Relaxed structures from a DFT study of an N vacancy near the interface of Al2O3 on GaN(0001)

They can include metastable forms and reference structures, such as a clean host or a free molecule. Learned potentials proposed many of the starting structures, and made any amorphous part.

A reaction's end (Al52Ga75H6N74O79, charge +1), relaxed in r2SCAN:
286
Lattice="11.4785 0 0 -0.4415 11.47 0 -0.3313 -0.3754 23.6772" pbc="T T T"
N 7.853 5.498 0.029
N 0.794 10.095 0.028
N 8.73 2.455 0.095
N 2.524 4.007 0.08
N 10.949 4.788 0.12
N 4.753 6.266 0.15
N 6.963 8.557 0.15
N 6.538 0.175 0.229
N 0.336 1.683 0.167
N 3.909 9.374 0.178
N 1.684 7.065 0.251
N 10.039 7.839 0.278
N 9.154 10.891 0.283
Ga 5.159 1.485 0.666
Ga 2.157 2.186 0.675
Ga 10.469 2.996 0.729
Ga 7.353 3.737 0.661
Ga 4.321 4.472 0.725
Ga 2.546 10.628 0.734
Ga 8.297 0.733 0.843
Ga 1.221 5.244 0.783
Ga 9.563 6.014 0.774
Ga 6.554 6.754 0.761
Ga 3.495 7.581 0.784
Ga 0.333 8.368 0.805
Ga 5.671 9.832 0.819
Ga 10.964 11.338 0.788
Ga 8.682 9.087 0.88
N 5.184 1.445 2.664
N 2.109 2.188 2.652
N 10.492 2.946 2.683
N 7.398 3.728 2.671
N 4.322 4.495 2.694
N 9.594 6.028 2.726
N 6.53 6.791 2.727
N 3.462 7.576 2.722
N 0.343 8.348 2.742
N 2.542 10.622 2.706
N 10.954 11.376 2.735
N 8.286 0.688 2.774
N 1.226 5.267 2.758
N 8.727 9.09 2.807
N 5.654 9.859 2.76
Ga 3.434 0.933 3.338
Ga 0.351 1.694 3.346
Ga 5.645 3.215 3.328
Ga 2.58 3.947 3.283
Ga 10.886 4.727 3.285
Ga 4.767 6.278 3.345
Ga 1.694 7.102 3.299
Ga 6.507 0.187 3.364
Ga 8.72 2.477 3.361
Ga 7.831 5.499 3.35
Ga 10.06 7.803 3.38
Ga 6.959 8.571 3.401
Ga 3.879 9.367 3.364
Ga 0.796 10.121 3.395
Ga 9.18 10.883 3.393
N 10.898 4.711 5.247
N 6.516 0.184 5.317
N 3.416 0.946 5.304
N 0.347 1.69 5.313
N 8.736 2.464 5.325
N 5.634 3.229 5.294
N 2.556 3.968 5.279
N 7.847 5.51 5.31
N 4.761 6.292 5.304
N 1.697 7.085 5.255
N 10.078 7.791 5.342
N 6.974 8.586 5.347
N 3.871 9.361 5.322
N 0.789 10.103 5.346
N 9.189 10.874 5.346
Ga 1.215 5.269 5.474
Ga 5.183 1.45 5.949
Ga 4.318 4.51 5.935
Ga 6.534 6.795 5.948
Ga 3.448 7.573 5.942
Ga 11.392 -0.089 5.993
Ga 8.288 0.672 5.96
Ga 2.095 2.202 5.987
Ga 10.503 2.947 5.965
Ga 7.4 3.731 5.953
Ga 9.602 6.006 5.954
Ga 0.361 8.324 5.984
Ga 8.755 9.083 5.975
Ga 5.642 9.871 5.958
Ga 2.55 10.636 5.976
H 0.191 6.205 6.883
H 0.656 5.788 7.348
N 8.297 0.658 7.914
N 5.17 1.455 7.895
N 2.083 2.256 7.945
N 10.52 2.947 7.938
N 7.401 3.735 7.905
N 4.276 4.524 7.875
N 9.627 5.987 7.931
N 6.55 6.811 7.894
N 3.433 7.574 7.898
N 8.787 9.072 7.927
N 5.64 9.879 7.905
N 2.535 10.646 7.927
N -0.065 -0.104 7.952
N 0.39 8.272 7.959
Ga 8.714 2.435 8.549
Ga 5.607 3.239 8.511
Ga 4.778 6.299 8.498
Ga 6.989 8.615 8.522
Ga 3.873 9.384 8.547
Ga 6.508 0.204 8.559
Ga 3.415 0.963 8.591
Ga 0.358 1.662 8.644
Ga 2.48 4.089 8.576
Ga 7.83 5.52 8.572
Ga 10.084 7.773 8.607
Ga 0.803 10.078 8.627
Ga 9.201 10.87 8.585
Ga 10.796 4.674 8.717
Ga 1.748 7.082 8.696
N 5.631 3.26 10.432
N 4.785 6.326 10.418
N 6.486 0.253 10.504
N 3.396 0.931 10.542
N 8.742 2.45 10.482
N 2.607 3.976 10.543
N 7.817 5.533 10.53
N 6.994 8.667 10.451
N 3.857 9.379 10.483
N 9.22 10.884 10.528
N 0.348 1.633 10.636
N 10.864 4.731 10.632
N 1.71 7.039 10.636
N 10.077 7.746 10.556
N 0.805 10.016 10.586
Ga 1.234 5.211 11.041
Ga 7.391 3.716 11.059
Ga 4.383 4.561 11.087
Ga 6.515 6.873 11.085
Ga 3.518 7.6 11.124
Ga 8.775 9.11 11.105
Ga 5.639 9.927 11.071
Ga 8.278 0.663 11.184
Ga 5.145 1.526 11.175
Ga 2.127 2.213 11.226
Ga 10.468 2.893 11.195
Ga 2.542 10.617 11.216
Ga 9.521 6.031 11.321
Ga 0.333 8.251 11.298
Ga -0.509 11.267 11.31
H 8.317 0.609 12.716
O 6.593 7.397 12.844
O 4.787 1.95 12.943
O 7.318 3.37 12.877
O 4.789 4.793 12.922
O 1.097 5.032 12.864
O 3.895 7.515 12.914
O 9.081 8.965 12.93
O 5.339 10.002 12.882
O 1.825 2.453 13.06
O 10.388 2.994 13.11
O -0.245 10.71 13.1
O 2.559 10.839 13.094
O 9.028 6.134 13.157
O 0.222 7.856 13.188
Al 8.146 7.683 13.687
Al 5.603 3.316 13.751
Al 0.503 3.594 13.818
Al 5.306 8.392 13.826
Al 8.712 2.907 13.911
Al 4.038 6.068 13.938
Al 4.167 10.9 13.945
Al 0.839 6.382 13.967
Al 10.57 9.21 14.094
Al 1.135 11.15 14.316
Al 2.841 2.409 14.539
O 8.648 1.329 14.758
O -0.293 5.233 14.844
O 2.435 6.203 14.773
Al 9.337 5.74 14.94
O 6.968 8.63 14.866
O 5.531 0.482 15.012
O 4.118 3.612 14.995
O 4.256 9.429 14.981
O 5.09 6.863 15.078
O 9.645 7.632 15.114
O 3.041 0.748 15.219
O 0.415 0.793 15.181
O 6.656 2.984 15.226
O 8.974 4.022 15.202
O 0.71 9.635 15.24
O 9.439 10.253 15.228
Al 10.142 0.51 15.378
O 1.362 3.154 15.376
Al 7.02 1.177 15.599
O 7.531 5.95 15.667
Al 7.958 9.651 15.96
Al 6.504 7.326 16.145
Al 7.455 4.228 16.301
Al 4.497 0.848 16.502
Al 2.425 6.506 16.519
Al 0.622 1.984 16.645
Al -0.155 5.077 16.647
O 7.247 11.104 16.57
Al 4.338 3.973 16.728
Al 4.072 9.17 16.671
O 10.323 1.453 16.849
O 0.744 6.52 16.893
O 2.59 8.229 16.854
Al 0.975 9.106 16.897
O 9.731 5.835 16.972
Al 9.618 7.62 17.035
O 7.968 8.28 17.097
O 6.141 1.454 17.211
O 3.803 2.376 17.271
O 5.915 4.533 17.371
O 3.223 5.221 17.423
O 5.327 8.066 17.36
O 10.765 8.913 17.442
O -0.01 3.566 17.519
O 3.974 10.765 17.465
O 8.497 3.83 17.784
Al 9.551 2.468 18.035
Al 7.136 0.383 18.089
O 1.511 1.406 18.127
O 1.555 9.865 18.479
Al 9.054 5.369 18.705
O 8.486 1.199 18.768
Al 3.276 2.323 18.955
O 9.694 7.232 19.014
Al 5.068 7.686 19.073
Al 10.266 9.315 19.123
Al 1.528 -0.014 19.212
Al 5.882 4.643 19.2
O 5.901 10.805 19.258
O -0.634 11.031 19.311
Al 0.302 3.475 19.392
O 2.125 3.684 19.358
Al 2.92 5.326 19.375
O 4.64 6.02 19.434
O 3.744 8.823 19.434
O 8.676 10.133 19.358
Al 4.088 10.665 19.363
O 10.557 2.204 19.509
O 10.698 4.966 19.466
O 1.668 6.65 19.457
O 3.39 0.614 19.605
Al 9.856 0.508 19.68
O 4.791 3.277 19.662
O 7.525 5.218 19.706
Al 1.941 8.454 19.651
Al -0.197 6.676 19.821
O 6.499 8.101 19.94
Al 7.107 9.696 19.866
O 0.112 8.514 20.083
O 1.576 -0.272 21.14
O 6.721 2.084 21.328
O 0.529 3.623 21.318
O 3.032 5.145 21.305
O 3.979 10.634 21.325
O 9.319 0.635 21.413
Al 5.23 2.938 21.537
O 5.799 4.767 21.522
O 2.037 8.656 21.473
O 3.4 2.293 21.56
O 8.954 3.861 21.578
Al 7.594 5.134 21.639
O 10.786 6.328 21.564
O 7.234 9.765 21.639
Al 3.164 0.464 21.669
O 8.016 6.922 21.725
O 4.829 7.649 21.741
O 10.02 9.271 21.737
Al 0.473 9.598 21.756
Al 8.336 2.134 21.882
Al 2.229 3.647 21.859
Al 10.6 4.526 21.904
Al 6.629 8.075 21.884
Al 4.477 5.901 21.96
Al 3.666 9.013 21.998
Al 9.622 7.535 22.128
Al 8.758 10.484 22.139
H -0.012 1.274 22.822
H 6.241 -0.23 22.885
H 1.345 6.708 22.907
N 3.094 0.511 23.647
N 5.262 2.862 23.643

A reaction's end (Al52Ga75H6N74O79, charge +1), relaxed in r2SCAN:
286
Lattice="11.4785 0 0 -0.4415 11.47 0 -0.3313 -0.3754 23.6772" pbc="T T T"
N 7.842 5.497 0.03
N 0.785 10.086 0.038
N 8.721 2.453 0.097
N 2.513 4.004 0.082
N 10.937 4.784 0.117
N 6.524 0.17 0.229
N 0.329 1.68 0.178
N 4.734 6.264 0.168
N 6.952 8.555 0.151
N 3.893 9.364 0.193
N 1.672 7.061 0.252
N 10.035 7.837 0.287
N 9.146 10.888 0.284
Ga 5.147 1.483 0.668
Ga 2.148 2.191 0.692
Ga 10.46 2.996 0.735
Ga 7.34 3.736 0.659
Ga 4.301 4.468 0.744
Ga 2.534 10.627 0.743
Ga 8.286 0.729 0.839
Ga 1.209 5.241 0.787
Ga 9.554 6.01 0.777
Ga 6.541 6.752 0.764
Ga 3.469 7.572 0.814
Ga 0.331 8.357 0.827
Ga 5.658 9.827 0.823
Ga 10.957 11.333 0.793
Ga 8.673 9.084 0.88
N 5.17 1.44 2.664
N 2.1 2.2 2.671
N 10.482 2.947 2.687
N 7.38 3.726 2.664
N 4.292 4.491 2.715
N 1.204 5.259 2.741
N 9.58 6.025 2.725
N 6.51 6.79 2.727
N 2.528 10.622 2.715
N 10.946 11.368 2.741
N 8.272 0.683 2.769
N 3.42 7.562 2.759
N 0.344 8.327 2.77
N 8.713 9.09 2.807
N 5.636 9.852 2.763
Ga 3.42 0.936 3.342
Ga 0.342 1.692 3.345
Ga 8.706 2.475 3.347
Ga 5.627 3.212 3.323
Ga 2.536 3.972 3.336
Ga 10.888 4.733 3.304
Ga 7.816 5.498 3.34
Ga 6.494 0.183 3.359
Ga 4.749 6.275 3.352
Ga 1.659 7.042 3.377
Ga 10.046 7.801 3.378
Ga 6.946 8.568 3.399
Ga 3.858 9.358 3.368
Ga 0.786 10.108 3.404
Ga 9.169 10.882 3.39
N 10.846 4.715 5.24
N 6.503 0.178 5.313
N 3.409 0.943 5.313
N 0.344 1.688 5.314
N 8.713 2.453 5.307
N 5.624 3.224 5.29
N 2.517 3.992 5.327
N 7.819 5.514 5.297
N 4.746 6.293 5.313
N 10.062 7.8 5.338
N 6.964 8.588 5.346
N 3.855 9.353 5.325
N 9.183 10.877 5.344
N 1.649 7.014 5.359
N 0.78 10.089 5.358
Ga 1.118 5.221 5.802
Ga 5.179 1.447 5.945
Ga 10.477 2.936 5.939
Ga 7.394 3.733 5.933
Ga 4.308 4.506 5.919
Ga 9.576 6.021 5.928
Ga 6.52 6.799 5.942
Ga 11.389 -0.091 5.988
Ga 8.276 0.668 5.95
Ga 2.093 2.21 5.978
Ga 3.427 7.565 5.952
Ga 0.341 8.304 5.995
Ga 8.746 9.088 5.969
Ga 5.63 9.867 5.952
Ga 2.54 10.63 5.975
H 0.575 5.038 7.429
N 8.3 0.654 7.907
N 5.18 1.455 7.898
N 10.498 2.904 7.911
N 7.439 3.738 7.888
N 4.381 4.524 7.865
N 9.575 6.034 7.889
N 6.553 6.829 7.89
N 3.486 7.623 7.903
N 8.798 9.087 7.923
N 5.661 9.893 7.901
N 2.54 10.648 7.93
N -0.05 -0.097 7.95
N 2.099 2.276 7.954
N 0.392 8.256 7.962
Ga 8.725 2.423 8.538
Ga 5.683 3.226 8.504
Ga 10.751 4.691 8.534
Ga 4.799 6.322 8.502
Ga 7.004 8.626 8.516
Ga 3.906 9.411 8.549
Ga 6.524 0.205 8.557
Ga 3.431 0.946 8.595
Ga 0.361 1.673 8.641
H 2.005 5.504 8.55
Ga 7.823 5.532 8.555
Ga 10.084 7.778 8.597
Ga 0.805 10.084 8.626
Ga 9.211 10.878 8.579
Ga 2.752 3.944 8.659
Ga 1.81 7.188 8.704
N 5.66 3.265 10.426
N 4.805 6.333 10.424
N 7.013 8.674 10.447
N 6.511 0.261 10.502
N 3.416 0.936 10.545
N 8.765 2.461 10.472
N 10.927 4.752 10.477
N 7.841 5.537 10.515
N 10.097 7.759 10.546
N 3.88 9.394 10.489
N 9.239 10.893 10.524
N 0.372 1.645 10.632
N 2.65 3.967 10.579
N 1.732 7.072 10.642
N 0.821 10.028 10.585
Ga 1.263 5.233 11.007
Ga 10.5 2.933 11.136
Ga 7.419 3.723 11.058
Ga 4.434 4.572 11.111
Ga 6.544 6.88 11.082
Ga 3.542 7.614 11.132
Ga 8.793 9.119 11.101
Ga 5.665 9.936 11.071
Ga 8.304 0.677 11.181
Ga 5.173 1.531 11.171
Ga 2.559 10.623 11.221
Ga 2.146 2.204 11.255
Ga 9.559 6.032 11.273
Ga 0.348 8.266 11.302
Ga -0.495 11.281 11.308
H 8.342 0.625 12.713
O 1.066 5.047 12.824
O 6.62 7.391 12.842
O 4.812 1.957 12.929
O 7.329 3.374 12.874
O 4.812 4.799 12.937
O 3.92 7.52 12.918
O 9.1 8.974 12.925
O 5.368 10 12.883
O 1.831 2.47 13.075
O 10.394 3.029 13.06
O 9.067 6.131 13.126
O -0.227 10.724 13.096
O 2.579 10.85 13.101
O 0.235 7.875 13.19
Al 8.177 7.681 13.679
Al 5.613 3.313 13.756
Al 0.494 3.613 13.807
Al 5.335 8.388 13.828
Al 8.731 2.906 13.887
Al 4.05 6.074 13.943
Al 4.192 10.887 13.938
Al 0.84 6.388 13.951
Al 10.586 9.226 14.089
Al 1.145 11.169 14.324
Al 2.82 2.428 14.572
O 8.652 1.334 14.748
O -0.284 5.23 14.829
O 2.437 6.197 14.755
Al 9.348 5.732 14.922
O 6.983 8.626 14.861
O 5.523 0.49 15.009
O 4.116 3.614 14.998
O 4.277 9.426 14.979
O 5.103 6.863 15.081
O 9.649 7.624 15.101
O 0.406 0.81 15.172
O 3.022 0.766 15.237
O 6.654 2.985 15.229
O 8.985 4.013 15.188
O 0.716 9.653 15.241
O 9.446 10.252 15.225
Al 10.138 0.511 15.38
O 1.341 3.175 15.382
Al 7.02 1.179 15.595
O 7.541 5.945 15.65
Al 7.965 9.649 15.958
Al 6.519 7.323 16.144
Al 7.464 4.227 16.295
Al 4.492 0.849 16.504
Al 2.426 6.502 16.508
Al 0.611 1.982 16.65
Al -0.149 5.064 16.637
O 7.25 11.103 16.562
Al 4.345 3.975 16.732
Al 4.078 9.166 16.669
O 2.591 8.228 16.838
O 10.316 1.442 16.855
O 0.747 6.508 16.88
Al 0.981 9.113 16.895
O 9.738 5.825 16.961
Al 9.628 7.609 17.028
O 7.977 8.273 17.09
O 6.139 1.449 17.208
O 3.804 2.38 17.275
O 5.922 4.537 17.369
O 3.225 5.222 17.415
O 5.335 8.065 17.359
O 10.77 8.906 17.435
O -0.024 3.558 17.523
O 3.971 10.762 17.461
O 8.498 3.827 17.778
Al 9.55 2.465 18.039
Al 7.135 0.377 18.086
O 1.506 1.4 18.123
O 1.554 9.862 18.479
Al 9.054 5.365 18.702
O 8.481 1.196 18.769
Al 3.279 2.324 18.962
O 9.694 7.225 19.002
Al 5.065 7.683 19.07
Al 10.264 9.311 19.116
Al 1.524 -0.017 19.212
Al 5.881 4.645 19.201
O 5.896 10.8 19.255
O -0.638 11.027 19.307
Al 0.298 3.473 19.398
O 2.12 3.684 19.35
Al 2.917 5.325 19.376
O 4.636 6.018 19.426
O 3.738 8.818 19.427
O 8.672 10.126 19.353
Al 4.082 10.659 19.363
O 10.554 2.199 19.513
O 10.694 4.963 19.467
O 1.663 6.648 19.455
O 3.386 0.61 19.604
Al 9.852 0.503 19.681
O 4.789 3.279 19.663
O 7.524 5.216 19.705
Al 1.936 8.451 19.655
Al -0.202 6.672 19.823
O 6.491 8.098 19.943
Al 7.103 9.693 19.869
O 0.106 8.51 20.082
O 1.569 -0.277 21.141
O 6.711 2.084 21.334
O 0.525 3.623 21.317
O 3.029 5.141 21.305
O 3.968 10.625 21.33
O 9.311 0.631 21.413
Al 5.221 2.941 21.543
O 5.79 4.772 21.526
O 2.03 8.65 21.476
O 3.392 2.289 21.555
O 8.946 3.858 21.577
Al 7.588 5.134 21.642
O 10.778 6.326 21.564
O 7.23 9.762 21.64
Al 3.155 0.46 21.675
O 8.012 6.923 21.728
O 4.819 7.645 21.748
O 10.017 9.269 21.74
Al 0.465 9.593 21.764
Al 8.328 2.132 21.884
Al 2.223 3.645 21.866
Al 10.592 4.523 21.905
Al 6.622 8.072 21.887
Al 4.465 5.899 21.979
Al 3.655 9.006 22.013
Al 9.619 7.533 22.138
Al 8.754 10.481 22.142
H -0.013 1.273 22.834
H 6.226 -0.236 22.885
H 1.338 6.715 22.909
N 5.245 2.864 23.648
N 3.081 0.509 23.653

A reaction's end (Al52Ga75H6N74O79, charge +1), relaxed in HSE06:
286
Lattice="11.4785 0 0 -0.4415 11.47 0 -0.3313 -0.3754 23.6772" pbc="T T T"
N 7.851 5.499 0.032
N 0.793 10.092 0.035
N 8.734 2.454 0.102
N 2.526 4.005 0.079
N 10.95 4.788 0.123
N 6.539 0.172 0.234
N 0.335 1.682 0.173
N 4.75 6.27 0.15
N 6.961 8.558 0.152
N 3.906 9.368 0.18
N 1.681 7.064 0.259
N 10.04 7.841 0.279
N 9.155 10.892 0.281
Ga 5.16 1.482 0.664
Ga 2.157 2.182 0.67
Ga 10.471 2.998 0.736
Ga 7.355 3.738 0.659
Ga 4.325 4.473 0.716
Ga 2.546 10.625 0.734
Ga 8.298 0.73 0.845
Ga 1.222 5.243 0.786
Ga 9.562 6.016 0.769
Ga 6.553 6.755 0.759
Ga 3.49 7.578 0.793
Ga 0.333 8.366 0.813
Ga 5.667 9.83 0.822
Ga 10.965 11.338 0.792
Ga 8.681 9.089 0.876
N 2.113 2.18 2.644
N 5.187 1.442 2.663
N 10.496 2.954 2.691
N 7.403 3.73 2.669
N 4.336 4.496 2.679
N 9.59 6.035 2.72
N 6.528 6.793 2.725
N 3.45 7.569 2.736
N 2.541 10.617 2.707
N 10.955 11.379 2.74
N 8.287 0.69 2.776
N 1.228 5.262 2.763
N 0.344 8.344 2.753
N 8.723 9.097 2.804
N 5.649 9.857 2.762
Ga 3.438 0.927 3.333
Ga 0.356 1.699 3.349
Ga 5.651 3.213 3.32
Ga 2.597 3.939 3.26
Ga 10.882 4.74 3.286
Ga 7.83 5.504 3.347
Ga 4.767 6.276 3.343
Ga 1.684 7.091 3.321
Ga 6.509 0.184 3.364
Ga 8.723 2.479 3.359
Ga 10.053 7.81 3.378
Ga 6.958 8.572 3.399
Ga 3.875 9.36 3.369
Ga 0.795 10.12 3.4
Ga 9.181 10.887 3.394
N 2.594 3.954 5.225
N 10.891 4.749 5.249
N 6.52 0.178 5.317
N 3.428 0.93 5.302
N 0.356 1.705 5.32
N 8.742 2.469 5.324
N 5.649 3.222 5.29
N 7.848 5.519 5.307
N 4.759 6.289 5.304
N 1.669 7.054 5.307
N 10.066 7.806 5.334
N 6.97 8.589 5.345
N 3.864 9.345 5.326
N 9.193 10.884 5.346
N 0.785 10.097 5.35
Ga 1.226 5.237 5.462
Ga 5.193 1.444 5.946
Ga 7.41 3.739 5.945
Ga 4.33 4.502 5.91
Ga 6.532 6.799 5.945
Ga -0.081 -0.083 5.996
Ga 8.291 0.677 5.96
Ga 2.123 2.197 5.966
Ga 10.498 2.966 5.967
Ga 9.605 6.031 5.95
Ga 3.439 7.557 5.962
Ga 0.339 8.315 5.999
Ga 8.748 9.095 5.972
Ga 5.634 9.865 5.958
Ga 2.547 10.622 5.976
H 0.881 3.891 6.892
H 1.039 4.513 7.332
N 8.302 0.672 7.914
N 5.178 1.452 7.895
N 7.421 3.744 7.898
N 4.314 4.518 7.864
N 9.616 6.024 7.912
N 6.541 6.817 7.891
N 3.398 7.547 7.908
N 0.367 8.27 7.949
N 8.775 9.092 7.923
N 5.625 9.874 7.905
N 2.533 10.632 7.925
N -0.057 -0.088 7.955
N 2.115 2.246 7.951
N 10.532 2.991 7.954
Ga 8.735 2.45 8.548
Ga 5.65 3.228 8.506
Ga 4.769 6.311 8.499
Ga 6.983 8.622 8.517
Ga 3.851 9.349 8.544
Ga 6.514 0.195 8.553
Ga 3.431 0.928 8.595
Ga 7.827 5.534 8.564
Ga 1.651 6.925 8.611
Ga 10.075 7.796 8.597
Ga 0.802 10.062 8.622
Ga 9.206 10.882 8.581
Ga 0.362 1.678 8.651
Ga 2.665 3.965 8.666
Ga 10.791 4.759 8.717
N 5.639 3.261 10.427
N 4.789 6.321 10.419
N 6.995 8.672 10.446
N 6.492 0.248 10.497
N 3.403 0.925 10.545
N 8.748 2.456 10.479
N 7.82 5.538 10.523
N 10.073 7.751 10.548
N 3.856 9.372 10.481
N 9.225 10.888 10.526
N 0.355 1.639 10.642
N 2.623 3.97 10.581
N 10.863 4.741 10.632
N 1.703 7.029 10.605
N 0.807 10.013 10.583
Ga 1.232 5.221 11.043
Ga 7.4 3.72 11.061
Ga 4.412 4.566 11.115
Ga 6.518 6.882 11.079
Ga 3.496 7.589 11.101
Ga 8.777 9.113 11.101
Ga 5.633 9.924 11.064
Ga 8.283 0.668 11.172
Ga 5.159 1.522 11.167
Ga 10.471 2.904 11.192
Ga 2.544 10.608 11.218
Ga 2.132 2.194 11.255
Ga 9.519 6.042 11.32
Ga 0.342 8.237 11.276
Ga -0.504 11.263 11.305
H 8.325 0.633 12.71
O 6.6 7.405 12.837
O 4.81 1.946 12.927
O 7.319 3.375 12.877
O 4.785 4.786 12.947
O 1.096 5.025 12.866
O 3.901 7.511 12.894
O 9.088 8.966 12.926
O 5.333 10 12.877
O 1.828 2.452 13.079
O 10.387 2.997 13.108
O -0.237 10.713 13.098
O 2.561 10.844 13.098
O 9.025 6.141 13.157
O 0.224 7.851 13.18
Al 8.15 7.689 13.684
Al 5.602 3.301 13.759
Al 0.496 3.595 13.821
Al 5.308 8.391 13.816
Al 8.707 2.906 13.912
Al 4.039 6.084 13.934
Al 4.168 10.892 13.944
Al 0.837 6.379 13.964
Al 10.578 9.211 14.083
Al 1.133 11.146 14.321
Al 2.82 2.404 14.571
O 8.65 1.328 14.757
O -0.296 5.233 14.84
O 2.437 6.204 14.769
Al 9.331 5.745 14.939
O 6.974 8.631 14.861
O 5.524 0.481 15.01
O 4.12 3.579 15.011
O 4.26 9.425 14.979
O 5.095 6.876 15.067
O 9.637 7.631 15.114
O 3.033 0.745 15.233
O 0.415 0.789 15.188
O 6.665 2.978 15.226
O 8.97 4.027 15.198
O 0.707 9.631 15.241
O 9.446 10.253 15.221
Al 10.142 0.508 15.378
O 1.343 3.154 15.387
Al 7.02 1.169 15.594
O 7.526 5.949 15.679
Al 7.969 9.646 15.949
Al 6.507 7.333 16.137
Al 7.458 4.226 16.304
Al 4.497 0.84 16.504
Al 2.424 6.493 16.518
Al -0.161 5.067 16.643
O 7.254 11.098 16.557
Al 0.614 1.976 16.655
Al 4.343 3.955 16.74
Al 4.07 9.159 16.667
O 10.322 1.449 16.849
O 2.585 8.22 16.848
O 0.747 6.499 16.892
Al 0.973 9.097 16.895
O 9.73 5.83 16.971
Al 9.614 7.613 17.035
O 7.968 8.284 17.092
O 6.143 1.437 17.203
O 3.806 2.362 17.288
O 5.917 4.515 17.379
O 3.229 5.213 17.423
O 5.325 8.058 17.359
O 10.766 8.9 17.444
O -0.021 3.56 17.525
O 3.974 10.754 17.464
O 8.502 3.826 17.784
Al 9.555 2.465 18.035
Al 7.143 0.369 18.077
O 1.502 1.407 18.14
O 1.548 9.857 18.477
Al 9.057 5.361 18.707
O 8.489 1.188 18.758
Al 3.278 2.32 18.971
O 9.694 7.219 19.01
Al 5.066 7.685 19.073
Al 10.272 9.314 19.123
Al 1.527 -0.021 19.214
Al 5.883 4.641 19.206
O 5.904 10.798 19.251
O -0.635 11.028 19.315
Al 0.3 3.469 19.395
O 2.124 3.682 19.365
Al 2.922 5.322 19.377
O 4.641 6.019 19.434
O 3.739 8.818 19.432
O 8.681 10.126 19.37
Al 4.087 10.656 19.358
O 10.551 2.201 19.512
O 10.698 4.96 19.471
O 1.667 6.647 19.459
O 3.387 0.604 19.605
Al 9.854 0.504 19.681
O 4.79 3.28 19.672
O 7.528 5.209 19.709
Al 1.936 8.45 19.652
Al -0.2 6.67 19.819
O 6.491 8.105 19.945
Al 7.109 9.695 19.871
O 0.108 8.506 20.086
O 1.577 -0.279 21.14
O 6.726 2.099 21.336
O 0.529 3.623 21.32
O 3.037 5.141 21.305
O 3.977 10.627 21.322
O 9.313 0.634 21.413
Al 5.232 2.943 21.543
O 5.799 4.772 21.525
O 2.034 8.654 21.473
O 3.399 2.286 21.555
O 8.956 3.861 21.588
Al 7.595 5.132 21.642
O 10.781 6.325 21.563
O 7.238 9.761 21.641
Al 3.164 0.456 21.666
O 8.014 6.922 21.728
O 4.827 7.649 21.744
O 10.026 9.269 21.743
Al 0.473 9.596 21.76
Al 8.337 2.136 21.89
Al 2.231 3.645 21.855
Al 10.601 4.526 21.904
Al 6.628 8.073 21.887
Al 4.477 5.902 21.961
Al 3.661 9.01 21.998
Al 9.621 7.534 22.129
Al 8.761 10.481 22.136
H -0.021 1.275 22.831
H 6.244 -0.237 22.892
H 1.342 6.71 22.918
N 3.096 0.507 23.646
N 5.263 2.86 23.643
